Relaxed surfaces of NbCaN2 (I41/amd)

Miller indices refer to the conventional cell with roughly a = 4.5 Å, c = 9.7 Å. A slab's termination, or an adsorbate's site, needn't be the most stable one. Unless it was free, the lattice is the bulk crystal's, which may come from another functional.

A (001) slab (4 Ca, 8 N and 4 Nb atoms), relaxed in RPBE:
16
Lattice="4.6283 0 0 0 4.6283 0 0 0 22.3517" pbc="T T F"
Ca 2.314 0 7.349
N 0 0 7.617
N 2.314 2.314 7.81
Nb 0 2.314 7.897
N 0 2.314 9.852
Nb 2.314 2.314 9.944
Ca 0 0 10.052
N 2.314 0 10.179
N 2.314 2.314 12.173
Ca 0 2.314 12.3
Nb 2.314 0 12.407
N 0 0 12.5
Nb 0 0 14.455
N 2.314 0 14.541
N 0 2.314 14.735
Ca 2.314 2.314 15.003

A (001) slab with O added as an adsorbate (8 Ca, 16 N, 8 Nb and 1 O atoms), relaxed in RPBE with the first 16 atoms held:
33
Lattice="4.6283 4.6283 0 -4.6283 4.6283 0 0 0 22.3517" pbc="T T F"
Ca -2.314 4.628 6.099
Ca 2.314 4.628 6.099
N 0 0 6.367
N 0 4.628 6.367
N -2.314 2.314 6.56
Nb 0 2.314 6.647
N 2.314 2.314 6.56
Nb 0 6.942 6.647
N 0 2.314 8.602
N 0 6.942 8.602
Nb -2.314 2.314 8.694
Nb 2.314 2.314 8.694
Ca 0 0 8.802
Ca 0 4.628 8.802
N -2.314 4.628 8.929
N 2.314 4.628 8.929
N -2.314 2.314 10.867
N 2.314 2.314 10.867
Ca 0 2.333 11.123
Nb -2.466 4.628 11.12
Nb 2.466 4.628 11.12
Ca 0 6.924 11.123
N 0 0 11.229
N 0 4.628 11.285
N -2.356 4.628 13.167
Nb 0 4.628 13.197
N 2.356 4.628 13.167
Nb 0 0 13.592
N 0 2.579 13.554
N 0 6.678 13.554
Ca -2.314 2.314 13.911
Ca 2.314 2.314 13.911
O 0 0 15.352

A (001) slab (8 Ca, 16 N and 8 Nb atoms), relaxed in RPBE with the first 16 atoms held:
32
Lattice="4.6283 4.6283 0 -4.6283 4.6283 0 0 0 22.3517" pbc="T T F"
Ca -2.314 4.628 6.099
Ca 2.314 4.628 6.099
N 0 0 6.367
N 0 4.628 6.367
N -2.314 2.314 6.56
Nb 0 2.314 6.647
N 2.314 2.314 6.56
Nb 0 6.942 6.647
N 0 2.314 8.602
N 0 6.942 8.602
Nb -2.314 2.314 8.694
Nb 2.314 2.314 8.694
Ca 0 0 8.802
Ca 0 4.628 8.802
N -2.314 4.628 8.929
N 2.314 4.628 8.929
N -2.314 2.314 10.939
N 2.314 2.314 10.939
Ca 0 2.329 11.051
Ca 0 6.927 11.051
N 0 0 11.159
Nb -2.456 4.628 11.151
Nb 2.456 4.628 11.151
N 0 4.628 11.321
Nb 0 0 13.228
Nb 0 4.628 13.197
N -2.179 4.628 13.263
N 2.179 4.628 13.263
N 0 2.141 13.515
N 0 7.116 13.515
Ca -2.314 2.314 13.701
Ca 2.314 2.314 13.701
